Relaxed point defects in AuP5O13 (Pc)

Each is one defect in a periodic cell, named by the atoms that it adds and removes. Nearby atoms may have rearranged, and its site needn't be the most stable one. Unless it was free, the lattice is the bulk crystal's, which may come from another functional.

One interstitial H atom (Au8HO104P40, charge +1), loosely relaxed in r2SCAN+rVV10:
153
Lattice="9.6411 0 0.0241 4.7338 0 -9.1284 0 21.6386 0" pbc="T T T"
O 6.121 15.456 -8.816
O 11.083 15.488 -8.805
O 5.88 1.163 -8.64
O 10.695 1.173 -8.628
P 8.303 2.838 -8.329
P 13.125 2.837 -8.316
P 13.251 17.362 -8.276
P 8.431 17.267 -8.083
O 4.707 3.743 -8.034
O 9.526 3.744 -8.019
O 7.135 3.798 -7.955
O 11.955 3.796 -7.945
O 12.024 18.241 -7.881
O 4.793 18.3 -7.904
O 8.348 20.927 -7.874
O 13.16 20.936 -7.857
O 7.205 18.177 -7.837
O 9.602 18.228 -7.779
O 10.832 12.388 -7.706
O 5.716 12.535 -7.694
Au 9.618 10.732 -7.556
Au 4.644 10.787 -7.577
O 8.401 9.098 -7.518
O 13.18 9.08 -7.525
O 8.318 1.791 -7.16
O 13.307 16.236 -7.194
O 13.138 1.796 -7.141
P 5.885 3.871 -7.011
P 10.707 3.862 -6.998
O 7.577 13.967 -6.922
O 12.488 13.988 -6.854
P 5.967 18.324 -6.873
P 3.541 0.269 -6.816
P 8.365 0.263 -6.812
O 5.786 5.424 -6.799
O 10.613 5.413 -6.772
O 8.409 16.298 -6.783
P 10.859 18.311 -6.839
O 10.018 14.459 -6.589
O 6.002 19.851 -6.565
P 6.136 13.326 -6.506
P 11.117 13.269 -6.539
O 10.823 19.838 -6.53
O 7.399 7.123 -6.411
O 12.224 7.109 -6.373
P 3.587 8.313 -6.259
O 5.214 14.586 -6.33
O 5.012 7.639 -6.183
O 9.834 7.62 -6.152
P 8.42 8.307 -6.241
P 8.599 14.891 -6.206
P 3.734 15.107 -6.151
O 5.895 2.981 -5.878
O 10.713 2.963 -5.872
O 4.779 0.231 -5.849
O 7.178 0.213 -5.781
O 9.598 0.224 -5.839
O 11.996 0.217 -5.761
P 6.07 6.555 -5.766
O 10.887 17.323 -5.785
O 5.915 17.351 -5.806
P 10.895 6.54 -5.735
P 5.964 20.947 -5.435
P 10.784 20.946 -5.414
O 6.305 12.702 -5.155
O 3.565 4.739 -5.132
O 8.4 4.759 -5.103
Au 7.202 10.847 -5.068
O 11.089 12.743 -5.137
O 3.548 19.243 -5.116
O 8.36 19.203 -5.075
O 3.312 9.041 -4.976
O 8.132 9.021 -4.951
Au 12.04 10.885 -5.016
O 3.364 15.418 -4.794
O 8.396 14.907 -4.712
O 6.077 6.22 -4.357
O 10.901 6.208 -4.325
H 8.504 14.005 -4.144
O 5.938 20.481 -4.058
O 10.753 20.488 -4.034
P 3.542 4.297 -3.752
P 8.379 4.298 -3.73
P 3.571 18.797 -3.733
P 8.386 18.778 -3.685
O 9.559 3.339 -3.361
O 2.337 3.364 -3.405
O 4.738 3.367 -3.363
O 7.157 3.385 -3.388
O 2.404 17.826 -3.357
O 4.79 17.884 -3.392
O 3.564 0.687 -3.337
O 8.384 0.666 -3.325
O 7.223 17.792 -3.305
O 9.611 17.867 -3.349
O 5.702 9.052 -3.226
O 10.516 9.121 -3.187
Au 9.583 10.96 -3.193
O 8.647 12.902 -3.17
Au 4.777 10.872 -3.073
O 3.831 12.7 -2.982
O 3.517 5.387 -2.639
O 8.398 5.364 -2.593
O 3.558 19.843 -2.579
O 8.364 19.826 -2.538
P 5.957 3.328 -2.385
P 10.777 3.308 -2.378
P 5.962 17.763 -2.368
P 10.82 17.766 -2.36
O 2.644 7.644 -2.311
O 7.462 7.587 -2.307
P 3.568 21.386 -2.245
P 8.386 21.378 -2.223
O 5.852 16.202 -2.131
O 10.754 16.203 -2.133
O 1.151 1.777 -2.043
O 5.974 1.795 -2.029
P 1.236 8.324 -1.994
P 6.055 8.26 -2.001
O 5.045 7.07 -1.847
O 9.877 7.118 -1.836
O 7.55 14.576 -1.764
P 8.582 13.39 -1.727
O 2.736 14.523 -1.724
P 3.576 6.559 -1.605
P 8.431 6.554 -1.58
P 3.765 13.323 -1.624
O 9.983 14.017 -1.432
O 1.132 4.29 -1.344
O 5.956 4.308 -1.324
O 5.169 14.008 -1.35
O 4.787 21.423 -1.263
O 1.23 18.646 -1.246
O 5.959 18.644 -1.229
O 2.359 21.426 -1.25
O 7.176 21.434 -1.23
O 9.607 21.41 -1.244
P 1.417 15.107 -1.093
P 6.223 15.123 -1.07
P 1.156 0.716 -0.895
P 5.973 0.73 -0.884
O 1.293 9.023 -0.663
O 6.114 8.973 -0.675
Au 7.194 10.693 -0.73
O 3.538 2.361 -0.574
O 8.359 2.355 -0.559
Au 2.373 10.748 -0.598
O 8.266 12.431 -0.642
O 8.536 16.96 -0.539
O 3.441 12.496 -0.419
O 3.254 6.25 -0.234
O 8.124 6.257 -0.203
O 3.768 16.623 -0.247

One interstitial H atom (Au8HO104P40, charge -1), loosely relaxed in r2SCAN+rVV10:
153
Lattice="9.6411 0 0.0241 4.7338 0 -9.1284 0 21.6386 0" pbc="T T T"
O 6.106 15.553 -8.764
O 10.9 15.593 -8.764
O 5.853 1.09 -8.617
O 10.673 1.135 -8.636
P 13.085 2.845 -8.377
P 8.268 2.93 -8.321
P 8.423 17.389 -8.25
P 13.268 17.415 -8.198
O 4.7 3.7 -8.132
O 9.507 3.819 -8.057
O 11.933 3.83 -8.045
O 7.101 3.875 -7.932
O 7.239 18.346 -7.888
O 9.634 18.318 -7.92
O 12.053 18.342 -7.859
O 4.82 18.38 -7.931
O 8.331 21.022 -7.856
O 13.131 20.964 -7.844
O 8.111 8.431 -7.725
O 10.719 12.844 -7.748
O 5.757 12.667 -7.588
O 4.171 8.88 -7.452
Au 5 10.748 -7.454
Au 10.01 10.873 -7.451
O 13.073 1.829 -7.176
H 7.639 7.635 -7.203
O 8.319 1.883 -7.143
P 10.71 3.973 -7.059
O 8.432 16.322 -7.119
P 5.806 3.869 -7.022
O 3.698 16.422 -7.029
O 10.646 5.527 -6.905
P 6.015 18.426 -6.917
P 10.817 18.394 -6.9
P 13.149 0.317 -6.798
P 8.345 0.363 -6.798
O 5.581 5.367 -6.717
P 9.083 9.053 -6.702
O 7.616 14.072 -6.72
O 12.469 14.214 -6.733
O 10.765 19.925 -6.57
O 5.994 19.955 -6.59
O 12.445 7.054 -6.463
P 11.056 13.522 -6.466
O 10.165 7.873 -6.429
P 6.184 13.429 -6.374
O 5.233 14.692 -6.227
O 10.018 14.699 -6.234
O 7.412 6.861 -6.062
P 3.828 8.216 -6.147
O 5.828 2.877 -5.973
P 3.776 15.232 -6.011
P 8.538 15.178 -6.045
O 4.744 0.294 -5.852
O 10.75 3.066 -5.939
P 11.006 6.696 -5.906
O 7.154 0.305 -5.771
O 9.575 0.303 -5.818
O 11.973 0.26 -5.756
O 10.795 17.428 -5.827
O 5.993 17.464 -5.842
P 6.156 6.311 -5.529
O 5.033 7.46 -5.538
P 5.943 21.024 -5.444
P 10.751 20.996 -5.423
O 8.403 4.414 -5.273
O 8.455 9.285 -5.318
O 3.472 4.551 -5.234
Au 12.068 10.922 -5.175
Au 7.326 10.964 -5.204
O 11.14 12.767 -5.172
O 3.528 19.218 -5.097
O 8.348 19.217 -5.08
O 3.26 9.068 -5.047
O 6.245 12.735 -5.046
O 8.191 15.532 -4.69
O 3.441 15.541 -4.642
O 10.897 6.354 -4.501
O 6.07 5.66 -4.216
O 5.915 20.548 -4.071
O 10.729 20.518 -4.051
P 8.399 4.15 -3.856
P 3.563 4.212 -3.834
P 3.552 18.744 -3.723
P 8.369 18.74 -3.707
O 7.216 3.247 -3.363
O 9.605 3.238 -3.417
O 2.388 3.286 -3.352
O 4.765 3.286 -3.444
O 2.376 17.789 -3.351
O 4.776 17.843 -3.386
O 9.593 17.837 -3.369
O 3.528 0.63 -3.325
O 8.378 0.621 -3.322
O 7.198 17.779 -3.338
O 5.809 9.126 -3.155
O 10.615 9.136 -3.192
Au 4.741 10.855 -2.976
Au 9.567 10.885 -3.014
O 8.496 5.348 -2.865
O 3.72 12.634 -2.858
O 8.55 12.673 -2.878
O 3.581 5.4 -2.831
O 3.541 19.788 -2.56
O 8.35 19.784 -2.544
P 5.962 3.278 -2.44
P 10.782 3.259 -2.395
O 7.513 7.526 -2.441
P 5.963 17.708 -2.375
P 10.785 17.724 -2.361
O 2.708 7.603 -2.345
P 3.544 21.329 -2.234
P 8.369 21.328 -2.225
O 5.886 16.153 -2.135
O 10.716 16.173 -2.105
O 1.144 1.736 -2.009
O 5.926 1.747 -2.038
O 9.929 7.064 -1.954
P 6.156 8.235 -2.002
P 1.295 8.275 -2.034
O 5.098 7.069 -1.902
P 8.491 6.463 -1.767
P 3.649 6.492 -1.707
O 2.672 14.482 -1.599
O 7.488 14.477 -1.559
P 3.697 13.279 -1.508
P 8.531 13.286 -1.514
O 1.089 4.273 -1.394
O 5.931 4.27 -1.393
O 5.089 14.006 -1.301
O 9.916 14.021 -1.303
O 1.163 18.643 -1.277
O 5.991 18.618 -1.258
O 4.763 21.38 -1.254
O 2.339 21.374 -1.234
O 7.152 21.392 -1.241
O 9.585 21.365 -1.238
P 1.35 15.104 -1.014
P 6.158 15.101 -0.999
P 1.135 0.666 -0.877
P 5.952 0.694 -0.891
O 1.329 8.909 -0.675
O 8.315 2.301 -0.599
O 6.313 8.829 -0.631
O 3.484 2.399 -0.548
Au 7.309 10.621 -0.478
Au 2.377 10.67 -0.484
O 3.667 16.933 -0.497
O 3.328 6.056 -0.373
O 8.157 6.083 -0.417
O 8.518 16.898 -0.423
O 8.287 12.431 -0.314
O 3.417 12.453 -0.293

One interstitial H atom (Au8HO104P40, atomic moments summing to 0.7 μB), loosely relaxed in r2SCAN+rVV10:
153
Lattice="9.6411 0 0.0241 4.7338 0 -9.1284 0 21.6386 0" pbc="T T T"
O 6.115 15.36 -8.949
O 5.902 1.114 -8.657
O 10.712 1.131 -8.632
O 10.776 15.932 -8.641
P 13.134 2.83 -8.327
P 8.311 2.862 -8.322
P 8.419 17.362 -8.285
P 13.247 17.431 -8.335
O 4.716 3.737 -8.051
O 9.535 3.764 -8.016
O 11.96 3.781 -7.966
O 4.807 18.343 -7.96
O 7.137 3.813 -7.947
O 7.212 18.279 -7.923
O 9.601 18.311 -7.929
O 12.051 18.316 -7.873
O 13.178 20.945 -7.862
O 8.351 20.966 -7.872
O 5.785 12.468 -7.724
Au 4.637 10.784 -7.542
O 10.79 12.382 -7.529
O 13.128 9.112 -7.404
Au 9.55 10.764 -7.373
O 8.331 9.141 -7.341
O 13.328 16.235 -7.341
O 8.33 1.821 -7.143
O 13.152 1.798 -7.142
O 8.408 16.294 -7.121
P 5.88 3.88 -7.011
P 10.726 3.884 -7.003
O 7.559 14.003 -6.966
O 12.406 14.064 -6.866
P 10.809 18.339 -6.925
P 5.993 18.357 -6.943
P 3.549 0.272 -6.817
P 8.366 0.293 -6.803
O 5.753 5.425 -6.785
O 10.668 5.433 -6.789
O 6.009 19.879 -6.589
O 10.792 19.865 -6.568
P 6.155 13.314 -6.55
O 9.96 14.5 -6.51
O 5.172 14.55 -6.458
P 11.066 13.335 -6.41
O 7.356 7.108 -6.341
P 8.525 15.015 -6.26
O 12.185 7.164 -6.213
P 3.738 15.145 -6.238
O 4.973 7.628 -6.107
O 9.779 7.57 -6.09
P 8.371 8.297 -6.096
P 3.566 8.359 -6.13
O 5.886 2.972 -5.892
O 10.736 2.981 -5.88
O 10.779 17.346 -5.878
O 5.959 17.36 -5.897
O 4.776 0.231 -5.837
O 7.172 0.24 -5.782
O 9.596 0.244 -5.825
O 11.994 0.217 -5.775
P 6.029 6.538 -5.715
P 10.857 6.519 -5.67
P 5.97 20.949 -5.443
P 10.779 20.945 -5.434
O 6.297 12.746 -5.182
O 3.587 4.725 -5.09
O 8.388 4.684 -5.121
O 3.644 19.223 -5.138
O 8.371 19.242 -5.124
O 11.143 12.899 -4.987
O 3.433 15.552 -4.889
O 8.084 8.927 -4.778
O 3.375 9.096 -4.849
Au 11.993 10.935 -4.773
Au 7.395 10.964 -4.819
O 8.215 15.257 -4.842
O 10.84 6.05 -4.299
O 6.041 6.147 -4.319
O 5.963 20.474 -4.068
O 10.769 20.477 -4.057
H 8.071 14.327 -3.885
P 3.619 18.747 -3.764
P 3.585 4.239 -3.726
P 8.398 4.231 -3.745
P 8.39 18.774 -3.748
O 2.39 17.844 -3.463
O 2.377 3.294 -3.402
O 4.777 3.275 -3.396
O 7.196 3.287 -3.397
O 9.595 3.282 -3.391
O 10.583 8.724 -3.402
O 4.782 17.772 -3.374
O 7.212 17.8 -3.405
O 9.605 17.857 -3.416
O 3.591 0.629 -3.333
O 8.393 0.644 -3.309
O 5.665 8.947 -3.167
Au 9.657 10.91 -3.156
O 7.93 13.563 -3.111
Au 4.953 10.885 -3.048
O 4.211 12.828 -2.972
O 3.605 5.258 -2.556
O 8.397 5.288 -2.61
O 3.609 19.782 -2.593
O 8.372 19.797 -2.575
P 5.988 3.241 -2.407
P 10.802 3.246 -2.398
P 6.01 17.719 -2.401
P 10.829 17.78 -2.441
O 7.505 7.522 -2.269
O 2.716 7.484 -2.234
O 10.791 16.229 -2.214
P 3.595 21.32 -2.248
P 8.398 21.334 -2.225
O 1.17 1.711 -2.063
P 1.261 8.161 -2.107
O 6.043 16.153 -2.105
O 5.99 1.708 -2.046
P 6.091 8.187 -1.948
O 2.732 14.478 -1.87
O 5.117 6.969 -1.737
O 9.917 6.964 -1.728
P 8.45 13.547 -1.704
O 9.93 14.073 -1.694
P 8.449 6.457 -1.557
P 3.846 13.364 -1.629
P 3.649 6.443 -1.521
O 1.148 4.215 -1.353
O 5.983 4.208 -1.337
O 6.01 18.642 -1.295
O 1.228 18.681 -1.344
O 2.377 21.361 -1.262
P 1.415 15.069 -1.239
O 4.8 21.362 -1.248
O 7.196 21.373 -1.222
O 9.623 21.355 -1.25
O 5.104 14.155 -1.046
P 1.177 0.659 -0.908
P 5.99 0.669 -0.881
O 1.257 9.02 -0.864
Au 7.305 10.631 -0.852
O 8.446 12.307 -0.899
O 7.57 14.597 -0.899
Au 2.299 10.755 -0.843
P 6.16 15.278 -0.8
O 8.375 2.325 -0.562
O 3.547 2.358 -0.558
O 6.185 8.932 -0.64
O 8.5 17.096 -0.616
O 3.401 12.463 -0.525
O 3.65 16.889 -0.526
O 3.341 6.113 -0.151
O 8.089 6.119 -0.201
